Relaxed surfaces of AgCu8 (I4/mmm)

Miller indices refer to the conventional cell with roughly a = 7.7 Å, c = 3.6 Å. A slab's termination, or an adsorbate's site, needn't be the most stable one. Unless it was free, the lattice is the bulk crystal's, which may come from another functional.

A (301) slab (5 Ag and 40 Cu atoms), relaxed in r2SCAN:
45
Lattice="7.7201 0 0 3.8231 6.7069 0 0 0 22.8988" pbc="T T F"
Ag 5.101 2.964 7.073
Cu 1.231 0.715 7.264
Cu 3.848 0.662 7.272
Cu 6.426 0.688 7.3
Cu 2.48 3.015 7.272
Cu 7.727 2.974 7.314
Cu 3.78 5.242 7.3
Cu 6.41 5.24 7.314
Cu 8.949 5.2 7.299
Cu 7.647 1.518 9.316
Cu 5.106 5.892 9.316
Cu 10.219 5.938 9.322
Ag 2.547 1.48 9.386
Cu 5.169 1.485 9.35
Cu 6.398 3.718 9.353
Cu 3.85 3.755 9.35
Cu 8.945 3.752 9.361
Cu 7.689 5.913 9.361
Ag 0 0 11.449
Cu 5.097 0.043 11.385
Cu 6.399 2.274 11.449
Cu 2.562 4.407 11.385
Cu 5.145 4.433 11.449
Cu 7.663 4.452 11.41
Cu 3.88 2.255 11.489
Cu 8.982 2.3 11.514
Cu 6.446 6.664 11.514
Cu 3.854 0.794 13.537
Cu 2.598 2.955 13.537
Cu 5.145 2.989 13.546
Cu 7.693 2.952 13.549
Cu 6.374 5.222 13.549
Ag 8.996 5.227 13.513
Cu 1.324 0.769 13.577
Cu 6.437 0.815 13.582
Cu 3.896 5.189 13.582
Cu 2.594 1.507 15.599
Cu 5.133 1.467 15.585
Cu 7.763 1.465 15.599
Cu 3.816 3.733 15.585
Cu 9.063 3.692 15.627
Cu 5.118 6.019 15.599
Cu 7.696 6.045 15.627
Cu 10.313 5.992 15.635
Ag 6.443 3.743 15.826

A (110) slab (3 Ag and 24 Cu atoms), relaxed in r2SCAN with the first 9 atoms held:
27
Lattice="3.6218 0 0 1.8109 5.4849 0 0 0 28.9969" pbc="T T F"
Ag 1.811 0 12.685
Cu 3.622 1.899 12.685
Cu 1.811 3.586 12.685
Cu 1.811 1.858 14.543
Cu 3.622 3.627 14.543
Cu 0 0 14.584
Cu 1.811 0 16.271
Cu 3.622 1.858 16.312
Cu 1.811 3.627 16.312
Ag 0 0 7.045
Cu 1.811 1.906 7.356
Cu 3.622 3.579 7.356
Cu 1.811 0 9.043
Cu 3.622 1.815 9.064
Cu 1.811 3.669 9.064
Cu 0 0 10.788
Cu 1.811 1.855 10.821
Cu 3.622 3.63 10.821
Ag 0 0 18.175
Cu 1.811 1.901 18.174
Cu 3.622 3.584 18.174
Cu 3.622 1.857 20.046
Cu 1.811 3.628 20.046
Cu 1.811 0 20.075
Cu 0 0 21.733
Cu 1.811 1.825 21.742
Cu 3.622 3.66 21.742

A (411) slab (7 Ag and 56 Cu atoms), relaxed in r2SCAN with the first 21 atoms held:
63
Lattice="7.7201 0 0 1.3482 8.454 0 0 0 25.5534" pbc="T T F"
Cu 2.577 4.296 11.137
Cu 5.171 4.285 11.181
Cu 7.766 4.327 11.164
Cu 3.851 2.169 11.648
Cu 6.446 2.211 11.631
Cu 1.32 2.2 11.675
Ag 0 0 12.241
Cu 6.445 8.416 12.209
Cu 2.624 0.038 12.273
Cu 5.217 6.285 12.833
Cu 7.748 6.254 12.806
Cu 2.623 6.243 12.851
Cu 1.303 4.127 13.318
Cu 3.897 4.169 13.3
Cu 6.491 4.158 13.345
Cu 2.548 1.92 13.878
Ag 5.171 1.958 13.91
Cu 7.795 1.996 13.943
Cu 2.668 8.243 14.503
Cu 5.2 8.212 14.476
Cu 7.794 8.201 14.521
Ag 1.265 2.621 7.203
Cu 6.37 2.317 7.404
Cu 3.904 2.43 7.445
Cu 5.11 0.326 7.877
Cu 2.558 0.377 7.884
Cu 7.713 0.351 7.88
Cu 5.164 6.767 8.349
Cu 2.582 6.723 8.357
Cu 7.784 6.762 8.408
Ag 6.447 4.552 8.7
Cu 3.817 4.512 8.833
Cu 1.35 4.603 8.951
Cu 2.568 2.409 9.497
Cu 5.132 2.381 9.522
Cu 7.737 2.379 9.51
Cu 6.397 0.229 10.005
Cu 1.286 0.263 9.995
Cu 3.862 0.253 10.034
Cu 1.277 6.455 10.565
Ag 3.898 6.482 10.587
Cu 6.517 6.493 10.588
Cu 1.328 6.132 15.007
Cu 3.941 6.133 15.007
Cu 6.495 6.097 15.016
Ag 2.623 3.914 15.549
Cu 7.722 3.914 15.553
Cu 5.243 3.968 15.578
Cu 1.309 1.685 16.108
Cu 3.881 1.669 16.134
Cu 6.497 1.707 16.13
Cu 3.944 8.018 16.719
Cu 1.403 8.054 16.7
Cu 6.479 8.051 16.682
Cu 2.693 5.911 17.223
Cu 5.169 5.863 17.173
Ag 7.793 5.913 17.412
Cu 6.46 3.684 17.731
Cu 1.34 3.682 17.795
Cu 3.946 3.732 17.782
Cu 2.621 1.631 18.173
Cu 5.188 1.62 18.17
Cu 7.77 1.628 18.184

A (211) slab (5 Ag and 40 Cu atoms), relaxed in r2SCAN:
45
Lattice="5.7762 0 0 -1.7033 7.5298 0 0 0 26.1181" pbc="T T F"
Cu 1.771 1.758 7.375
Cu 1.164 4.216 7.389
Cu 0.671 6.688 7.39
Ag 4 7.499 7.818
Cu -0.54 2.549 8.038
Cu -1.084 4.972 8.107
Cu 2.943 3.322 8.835
Cu 3.46 0.775 8.862
Cu 2.368 5.769 8.895
Cu 1.226 1.55 9.734
Cu 0.048 6.589 9.739
Cu 0.65 4.103 9.751
Cu 4.08 4.913 10.514
Cu 3.517 7.329 10.539
Ag 4.642 2.355 10.582
Cu 2.879 0.6 11.396
Cu 2.272 3.115 11.379
Cu 1.75 5.675 11.354
Cu -0.509 6.467 12.194
Cu 0.632 1.399 12.251
Cu 0.105 3.94 12.253
Cu 2.945 7.276 12.982
Cu 4.066 2.149 13.136
Ag 3.505 4.713 13.059
Cu 2.305 0.497 13.867
Cu 1.743 2.958 13.925
Cu 1.129 5.485 13.865
Cu 0.058 1.295 14.722
Cu -1.038 6.311 14.739
Cu -0.516 3.75 14.764
Ag 2.368 7.07 15.536
Cu 3.493 2.096 15.579
Cu 2.93 4.512 15.604
Cu 1.712 0.345 16.385
Cu 1.186 2.836 16.379
Cu 0.584 5.322 16.367
Cu 4.643 3.656 17.223
Cu 5.254 1.121 17.256
Cu 4.067 6.103 17.284
Cu 2.318 4.453 18.011
Cu 1.774 6.876 18.08
Ag 3.011 1.926 18.3
Cu 1.167 0.137 18.743
Cu 0.563 2.737 18.728
Cu 0.071 5.209 18.729
